Relaxed structures: P63/mmc MoSe2(0001) on P63mc CdSe(0001)A

7 cells of MoSe2(0001) on 4 of CdSe(0001)A, with [1-540] along [11-20]; the film is strained by −1.1% and −1.1% in the plane and +0.9% along its normal. The learned potential PET-MAD placed the film on the substrate, for up to three pairs of terminations. DFT then relaxed up to 6 Å on each side of the interface, with the rest of the substrate held and the rest of the film rigid, and the same atoms of each slab alone.

The interface (28 Cd, 28 Mo and 84 Se atoms), relaxed in r2SCAN+rVV10:
140
Lattice="8.6569 0 0 -4.3285 7.4971 0 0 0 64" pbc="T T F"
Cd 6.493 3.735 7.634
Se 2.168 1.248 8.428
Se -0.092 4.949 8.649
Se 6.497 1.343 8.663
Se 4.42 4.94 8.668
Cd 2.167 6.235 9.328
Cd 0.19 2.4 9.631
Cd 4.155 2.378 9.633
Cd -2.165 6.456 9.632
Se 2.164 6.247 12.047
Se 0.008 2.495 12.251
Se 4.32 2.494 12.253
Se -2.165 6.257 12.253
Cd 2.164 1.25 13.057
Cd 6.493 1.25 13.057
Cd 0 4.998 13.057
Cd 4.329 4.998 13.057
Se 2.164 1.25 15.71
Se 6.493 1.25 15.71
Se 0 4.998 15.71
Se 4.329 4.998 15.71
Cd 0 2.499 16.582
Cd 4.329 2.499 16.582
Cd -2.164 6.248 16.582
Cd 2.164 6.248 16.582
Se 0 2.499 19.234
Se 4.329 2.499 19.234
Se -2.164 6.248 19.234
Se 2.164 6.248 19.234
Cd 2.164 1.25 20.106
Cd 6.493 1.25 20.106
Cd 0 4.998 20.106
Cd 4.329 4.998 20.106
Se 2.164 1.25 22.759
Se 6.493 1.25 22.759
Se 0 4.998 22.759
Se 4.329 4.998 22.759
Cd 0 2.499 23.63
Cd 4.329 2.499 23.63
Cd -2.164 6.248 23.63
Cd 2.164 6.248 23.63
Se 2.181 6.247 26.234
Se -0.021 2.521 26.29
Se 4.359 2.509 26.295
Se -2.149 6.236 26.281
Cd 2.16 1.258 27.096
Cd 6.503 1.198 27.203
Cd 0.046 5.036 27.193
Cd 4.313 5.028 27.188
Se 6.52 1.005 29.848
Se 2.172 1.262 29.769
Se 0.258 5.146 29.825
Se 4.134 5.145 29.821
Cd -0.14 2.615 29.942
Cd 4.501 2.6 29.914
Cd -2.131 6.077 29.994
Se 8.394 0.297 33.209
Se 2.839 1.374 33.236
Se 5.91 2.449 33.224
Se 0.36 3.5 33.219
Se 3.435 4.577 33.227
Se -2.121 5.66 33.216
Se 0.976 6.732 33.208
Mo 4.685 1.011 34.897
Mo -0.885 2.082 34.886
Mo 2.21 3.153 34.901
Mo 5.294 4.23 34.89
Mo -0.259 5.299 34.877
Mo 2.824 6.369 34.884
Mo -2.739 7.445 34.888
Se -2.114 5.657 36.55
Se 8.391 0.299 36.555
Se 2.829 1.367 36.567
Se 5.921 2.445 36.559
Se 0.349 3.513 36.555
Se 3.445 4.588 36.564
Se 0.974 6.72 36.557
Se 4.686 1.02 39.803
Se -0.879 2.091 39.803
Se 2.213 3.162 39.803
Se 5.305 4.233 39.803
Se -0.26 5.304 39.803
Se 2.831 6.375 39.803
Se -2.734 7.446 39.803
Mo 8.396 0.306 41.474
Mo 2.831 1.377 41.474
Mo 5.923 2.448 41.474
Mo 0.357 3.519 41.474
Mo 3.449 4.59 41.474
Mo -2.116 5.661 41.474
Mo 0.976 6.732 41.474
Se 4.687 1.021 43.146
Se -0.878 2.092 43.146
Se 2.213 3.163 43.146
Se 5.305 4.234 43.146
Se -0.26 5.305 43.146
Se 2.832 6.376 43.146
Se -2.734 7.447 43.146
Se 8.405 0.309 46.422
Se 2.839 1.38 46.422
Se 5.931 2.451 46.422
Se 0.366 3.522 46.422
Se 3.458 4.593 46.422
Se -2.107 5.664 46.422
Se 0.984 6.736 46.422
Mo 4.695 1.023 48.092
Mo -0.87 2.094 48.092
Mo 2.221 3.165 48.092
Mo 5.313 4.236 48.092
Mo -0.252 5.307 48.092
Mo 2.84 6.378 48.092
Mo -2.725 7.449 48.092
Se 8.406 0.308 49.764
Se 2.841 1.38 49.764
Se 5.932 2.45 49.764
Se 0.367 3.522 49.764
Se 3.459 4.593 49.764
Se -2.106 5.664 49.764
Se 0.985 6.735 49.764
Se 4.698 1.022 53.045
Se -0.867 2.093 53.045
Se 2.225 3.164 53.045
Se 5.316 4.235 53.045
Se -0.249 5.306 53.045
Se 2.843 6.377 53.045
Se -2.722 7.448 53.045
Mo 8.408 0.308 54.706
Mo 2.843 1.379 54.706
Mo 5.935 2.45 54.706
Mo 0.369 3.521 54.706
Mo 3.461 4.592 54.706
Mo -2.104 5.663 54.706
Mo 0.988 6.734 54.706
Se 4.7 1.023 56.374
Se -0.865 2.094 56.374
Se 2.226 3.165 56.374
Se 5.318 4.236 56.374
Se -0.247 5.307 56.374
Se 2.845 6.378 56.374
Se -2.72 7.449 56.374

The strained slab of P63/mmc MoSe2(0001) alone (28 Mo and 56 Se atoms), relaxed in r2SCAN+rVV10:
84
Lattice="8.6569 0 0 -4.3285 7.4971 0 0 0 38.4" pbc="T T F"
Se 8.402 0.313 7.616
Se 2.837 1.384 7.616
Se 5.929 2.455 7.616
Se 0.364 3.526 7.616
Se 3.455 4.597 7.616
Se -2.11 5.668 7.616
Se 0.982 6.739 7.616
Mo 4.691 1.027 9.284
Mo -0.874 2.098 9.284
Mo 2.218 3.169 9.284
Mo 5.309 4.24 9.284
Mo -0.256 5.311 9.284
Mo 2.836 6.382 9.284
Mo -2.729 7.453 9.284
Se 8.402 0.312 10.953
Se 2.837 1.383 10.953
Se 5.929 2.454 10.953
Se 0.364 3.525 10.953
Se 3.456 4.596 10.953
Se -2.11 5.667 10.953
Se 0.982 6.738 10.953
Se 4.692 1.024 14.219
Se -0.873 2.095 14.219
Se 2.219 3.166 14.219
Se 5.311 4.237 14.219
Se -0.255 5.308 14.219
Se 2.837 6.379 14.219
Se -2.728 7.45 14.219
Mo 8.402 0.31 15.89
Mo 2.837 1.381 15.89
Mo 5.928 2.452 15.89
Mo 0.363 3.523 15.89
Mo 3.455 4.594 15.89
Mo -2.11 5.665 15.89
Mo 0.982 6.736 15.89
Se 4.692 1.024 17.562
Se -0.873 2.095 17.562
Se 2.219 3.166 17.562
Se 5.311 4.237 17.562
Se -0.254 5.308 17.562
Se 2.837 6.379 17.562
Se -2.728 7.45 17.562
Se 8.41 0.313 20.838
Se 2.845 1.384 20.838
Se 5.937 2.455 20.838
Se 0.372 3.526 20.838
Se 3.463 4.597 20.838
Se -2.102 5.668 20.838
Se 0.99 6.739 20.838
Mo 4.701 1.027 22.509
Mo -0.864 2.098 22.509
Mo 2.227 3.169 22.509
Mo 5.319 4.24 22.509
Mo -0.246 5.311 22.509
Mo 2.846 6.382 22.509
Mo -2.72 7.453 22.509
Se 8.411 0.312 24.18
Se 2.846 1.383 24.18
Se 5.938 2.454 24.18
Se 0.373 3.525 24.18
Se 3.465 4.596 24.18
Se -2.101 5.667 24.18
Se 0.991 6.738 24.18
Se 4.704 1.025 27.461
Se -0.861 2.096 27.461
Se 2.23 3.167 27.461
Se 5.322 4.238 27.461
Se -0.243 5.309 27.461
Se 2.849 6.38 27.461
Se -2.716 7.451 27.461
Mo 8.414 0.311 29.122
Mo 2.849 1.383 29.122
Mo 5.94 2.454 29.122
Mo 0.375 3.525 29.122
Mo 3.467 4.596 29.122
Mo -2.098 5.667 29.122
Mo 0.993 6.738 29.122
Se 4.706 1.027 30.79
Se -0.86 2.098 30.79
Se 2.232 3.169 30.79
Se 5.324 4.24 30.79
Se -0.241 5.311 30.79
Se 2.851 6.382 30.79
Se -2.715 7.453 30.79

The interface (28 Cd, 28 Mo and 84 Se atoms), relaxed in r2SCAN+rVV10:
140
Lattice="8.6569 0 0 -4.3285 7.4971 0 0 0 64" pbc="T T F"
Se 2.164 1.189 7.245
Se -0.056 5.033 7.248
Se 4.388 5.036 7.25
Cd 0.44 2.755 8.329
Cd 3.894 2.754 8.324
Cd 2.164 5.75 8.322
Cd -2.161 6.254 8.334
Se -0.002 2.505 10.922
Se 4.327 2.504 10.92
Se 2.164 6.253 10.918
Se -2.165 6.254 10.992
Cd 2.163 1.253 11.812
Cd 6.491 1.254 11.806
Cd -0.002 5.006 11.811
Cd 4.331 5.004 11.811
Se 2.164 1.25 14.461
Se 6.493 1.25 14.461
Se 0 4.998 14.461
Se 4.329 4.998 14.461
Cd 0 2.499 15.333
Cd 4.329 2.499 15.333
Cd -2.164 6.248 15.333
Cd 2.164 6.248 15.333
Se 0 2.499 17.985
Se 4.329 2.499 17.985
Se -2.164 6.248 17.985
Se 2.164 6.248 17.985
Cd 2.164 1.25 18.857
Cd 6.493 1.25 18.857
Cd 0 4.998 18.857
Cd 4.329 4.998 18.857
Se 2.164 1.25 21.51
Se 6.493 1.25 21.51
Se 0 4.998 21.51
Se 4.329 4.998 21.51
Cd 0 2.499 22.381
Cd 4.329 2.499 22.381
Cd -2.164 6.248 22.381
Cd 2.164 6.248 22.381
Se 0 2.499 25.034
Se 4.329 2.499 25.034
Se -2.164 6.248 25.034
Se 2.164 6.248 25.034
Cd 6.49 1.27 25.82
Cd -0.019 4.988 25.815
Cd 4.343 4.989 25.806
Cd 2.162 1.253 26.179
Se 6.518 1.282 28.434
Se -0.019 5.039 28.425
Se 4.34 4.991 28.416
Cd 2.176 6.264 28.636
Se 2.165 1.277 29.014
Cd -0.154 2.647 29.631
Cd 4.517 2.601 29.634
Cd -2.185 6.085 29.627
Se -2.157 3.788 31.057
Se 4.049 0.983 33.589
Se 7.143 2.024 33.616
Se 1.566 3.128 33.59
Se 4.635 4.202 33.614
Se -0.887 5.284 33.609
Se 2.189 6.338 33.608
Se -3.38 7.403 33.59
Mo 7.761 0.257 35.285
Mo 2.189 1.338 35.254
Mo 5.282 2.415 35.262
Mo -0.29 3.479 35.261
Mo 2.796 4.551 35.283
Mo -2.752 5.62 35.262
Mo 0.339 6.703 35.281
Se 4.039 0.995 36.934
Se 7.133 2.054 36.94
Se 1.56 3.114 36.935
Se 4.663 4.197 36.939
Se -0.903 5.265 36.939
Se -3.362 7.405 36.936
Se 2.187 6.336 36.953
Se 7.754 0.27 40.174
Se 2.188 1.341 40.174
Se 5.28 2.412 40.174
Se -0.285 3.483 40.174
Se 2.807 4.554 40.174
Se -2.758 5.625 40.174
Se 0.333 6.696 40.174
Mo 4.043 0.983 41.846
Mo 7.135 2.054 41.846
Mo 1.57 3.125 41.846
Mo 4.662 4.196 41.846
Mo -0.903 5.267 41.846
Mo 2.188 6.338 41.846
Mo -3.377 7.409 41.846
Se 7.753 0.27 43.517
Se 2.188 1.341 43.517
Se 5.28 2.412 43.517
Se -0.285 3.483 43.517
Se 2.807 4.554 43.517
Se -2.759 5.625 43.517
Se 0.333 6.696 43.517
Se 4.045 0.992 46.793
Se 7.137 2.063 46.793
Se 1.571 3.134 46.793
Se 4.663 4.205 46.793
Se -0.902 5.276 46.793
Se 2.19 6.347 46.793
Se -3.376 7.418 46.793
Mo 7.755 0.279 48.464
Mo 2.19 1.349 48.464
Mo 5.282 2.421 48.464
Mo -0.283 3.492 48.464
Mo 2.808 4.563 48.464
Mo -2.757 5.634 48.464
Mo 0.335 6.705 48.464
Se 4.046 0.993 50.136
Se 7.138 2.064 50.136
Se 1.573 3.135 50.136
Se 4.664 4.206 50.136
Se -0.901 5.277 50.136
Se 2.191 6.348 50.136
Se -3.374 7.419 50.136
Se 7.758 0.28 53.416
Se 2.193 1.351 53.416
Se 5.285 2.422 53.416
Se -0.281 3.493 53.416
Se 2.811 4.564 53.416
Se -2.754 5.635 53.416
Se 0.338 6.706 53.416
Mo 4.048 0.994 55.078
Mo 7.139 2.065 55.078
Mo 1.574 3.136 55.078
Mo 4.666 4.207 55.078
Mo -0.899 5.279 55.078
Mo 2.193 6.349 55.078
Mo -3.372 7.42 55.078
Se 7.758 0.283 56.745
Se 2.193 1.354 56.745
Se 5.285 2.425 56.745
Se -0.281 3.496 56.745
Se 2.811 4.567 56.745
Se -2.754 5.638 56.745
Se 0.338 6.709 56.745
